Relaxed structures from a DFT study of these cases:
- solid W(C13H28N3)(NtBu)2Cl (C13H28N3 has SMILES CC(C)N=C([N-]C(C)C)N(C(C)C)C(C)C); molecular crystal, 2 formula units per primitive cell
- gaseous W(C13H28N3)(NtBu)2Cl (C13H28N3 has SMILES CC(C)N=C([N-]C(C)C)N(C(C)C)C(C)C); 2 formula units per primitive cell

They can include metastable forms, forms that only their symmetry keeps from distorting, and reference structures, such as a clean host or a free molecule. Many lattices were held, and may come from another functional.

The crystal (WC21H46N5Cl), relaxed in rev-vdW-DF2 with the lattice free:
{"group": "P-1", "cell": {"a": 8.887, "b": 10.297, "c": 15.154, "alpha": 80.1, "beta": 79.95, "gamma": 84.02}, "sites": [["C", "2i", 0.0316, 0.7131, 0.0106], ["C", "2i", 0.0559, 0.592, 0.3565], ["C", "2i", 0.0766, 0.1766, 0.46], ["C", "2i", 0.1478, 0.8779, 0.8385], ["C", "2i", 0.163, 0.003, 0.8777], ["C", "2i", 0.1881, 0.906, 0.7352], ["C", "2i", 0.2044, 0.7189, 0.9795], ["C", "2i", 0.225, 0.618, 0.3209], ["C", "2i", 0.2338, 0.7378, 0.2444], ["C", "2i", 0.2527, 0.1586, 0.4472], ["C", "2i", 0.2821, 0.582, 0.007], ["C", "2i", 0.3005, 0.5825, 0.7394], ["C", "2i", 0.3035, 0.6435, 0.3983], ["C", "2i", 0.3053, 0.0103, 0.4565], ["C", "2i", 0.314, 0.224, 0.5164], ["C", "2i", 0.3165, 0.4361, 0.7812], ["C", "2i", 0.3178, 0.5994, 0.636], ["C", "2i", 0.3729, 0.0405, 0.1435], ["C", "2i", 0.3851, 0.7256, 0.836], ["C", "2i", 0.3924, 0.2165, 0.0038], ["C", "2i", 0.4649, 0.1524, 0.0869], ["Cl", "2i", 0.1257, 0.3286, 0.1937], ["H", "2i", 0.0041, 0.5619, 0.303], ["H", "2i", 0.0088, 0.3182, 0.6225], ["H", "2i", 0.0099, 0.6736, 0.0837], ["H", "2i", 0.0133, 0.3538, 0.0263], ["H", "2i", 0.0268, 0.1275, 0.5278], ["H", "2i", 0.0269, 0.8545, 0.8547], ["H", "2i", 0.0328, 0.1899, 0.9998], ["H", "2i", 0.034, 0.1331, 0.4084], ["H", "2i", 0.0372, 0.2824, 0.4526], ["H", "2i", 0.0471, 0.5118, 0.4152], ["H", "2i", 0.0766, 0.0811, 0.8556], ["H", "2i", 0.1192, 0.9961, 0.7106], ["H", "2i", 0.1441, 0.9861, 0.9525], ["H", "2i", 0.1608, 0.8253, 0.7032], ["H", "2i", 0.173, 0.7216, 0.1903], ["H", "2i", 0.1814, 0.8284, 0.2706], ["H", "2i", 0.1855, 0.6234, 0.7668], ["H", "2i", 0.229, 0.507, 0.9814], ["H", "2i", 0.2298, 0.5475, 0.6161], ["H", "2i", 0.2338, 0.3806, 0.7591], ["H", "2i", 0.2412, 0.7264, 0.4299], ["H", "2i", 0.2458, 0.79, 0.0158], ["H", "2i", 0.2562, 0.0787, 0.17], ["H", "2i", 0.2586, 0.9647, 0.4074], ["H", "2i", 0.2655, 0.5574, 0.0815], ["H", "2i", 0.2661, 0.9589, 0.5255], ["H", "2i", 0.2736, 0.1766, 0.5863], ["H", "2i", 0.2747, 0.3298, 0.5096], ["H", "2i", 0.277, 0.0409, 0.8534], ["H", "2i", 0.2794, 0.2657, 0.0255], ["H", "2i", 0.2945, 0.4242, 0.8558], ["H", "2i", 0.3049, 0.5551, 0.4507], ["H", "2i", 0.3052, 0.7044, 0.6059], ["H", "2i", 0.3102, 0.9239, 0.7128], ["H", "2i", 0.3539, 0.7533, 0.2146], ["H", "2i", 0.3642, 0.9647, 0.1017], ["H", "2i", 0.3774, 0.1411, 0.9632], ["H", "2i", 0.4057, 0.5751, 0.9816], ["H", "2i", 0.4193, 0.8911, 0.9368], ["H", "2i", 0.4227, 0.6683, 0.3731], ["H", "2i", 0.4283, 0.9931, 0.2018], ["H", "2i", 0.4311, 0.9967, 0.4418], ["H", "2i", 0.4316, 0.5582, 0.6071], ["H", "2i", 0.433, 0.3927, 0.7601], ["H", "2i", 0.4402, 0.2157, 0.5046], ["H", "2i", 0.4645, 0.2905, 0.9599], ["N", "2i", 0.2381, 0.76, 0.8797], ["N", "2i", 0.2984, 0.5019, 0.2855], ["N", "2i", 0.3125, 0.2185, 0.3565], ["N", "2i", 0.4121, 0.6577, 0.7657], ["N", "2i", 0.481, 0.2513, 0.1429], ["W", "2i", 0.3483, 0.34, 0.2593]]}

A free molecule (21 C, 1 Cl, 46 H, 5 N and 1 W atoms), relaxed in rev-vdW-DF2:
74
pbc="F F F"
H -1.884 1.415 2.506
H -1.599 3.137 2.125
H -2.002 2.641 3.79
H -0.056 3.976 4.461
H 0.54 4.291 2.809
H 1.607 3.539 4.029
H 2.661 1.78 -0.052
H 2.634 0.148 0.666
H 4.016 1.232 0.958
H 2.375 1.346 4.273
H 3.931 1.281 3.421
H 2.767 -0.052 3.236
H 0.897 2.826 -2.707
H 0.184 1.19 -2.773
H 1.776 1.429 -2.019
H -1.211 3.692 -1.591
H -1.783 2.965 -0.063
H -1.942 2.06 -1.587
H -1.832 -2.177 3.116
H -1.837 -0.571 3.89
H -0.963 -1.923 4.658
H 1.853 -2.039 2.139
H 0.412 -3.085 2.107
H 1.241 -2.757 3.657
H -1.465 -0.39 -4.339
H -2.141 1.143 -3.722
H -3.127 0.099 -4.779
H -2.386 -2.611 -3.528
H -4.071 -2.119 -3.88
H -3.61 -2.657 -2.234
H -3.967 1.094 -1.921
H -4.58 -0.474 -1.333
H -4.978 0.079 -2.987
H 0.419 -4.33 -2.072
H 1.806 -4.232 -0.958
H 2.086 -4.497 -2.706
H 3.015 -0.862 -2.136
H 3.326 -2.196 -0.99
H 3.635 -2.428 -2.737
H -0.023 -2.438 -3.72
H 1.641 -2.571 -4.363
H 1.041 -1.005 -3.743
H 0.131 1.521 4.08
H 2.554 2.826 2.175
H 0.692 2.815 -0.205
H 0.615 -0.37 3.52
Cl -1.845 -2.942 0.461
N -1.938 -0.695 -1.7
N 0.703 -1.832 -1.176
N 0.791 1.717 2.044
N -0.016 0.872 -0.069
N -0.29 -0.461 1.643
C -1.45 2.352 2.883
C 0.576 3.581 3.652
C 2.923 1.198 0.84
C 2.86 1.04 3.334
C 0.782 1.879 -2.157
C -1.296 2.75 -1.025
C -1.226 -1.464 3.691
C 0.943 -2.319 2.691
C -2.379 0.098 -3.97
C -3.273 -2.102 -3.121
C -4.193 0.058 -2.214
C 1.455 -3.975 -1.969
C 2.966 -1.954 -2.001
C 1.015 -2.095 -3.592
C 0.037 2.216 3.217
C 2.278 1.759 2.106
C 0.086 2.122 -0.816
C 0.045 -1.097 2.918
C -2.931 -0.647 -2.743
C 1.522 -2.453 -2.187
C 0.184 0.724 1.252
W -0.727 -1.072 -0.464
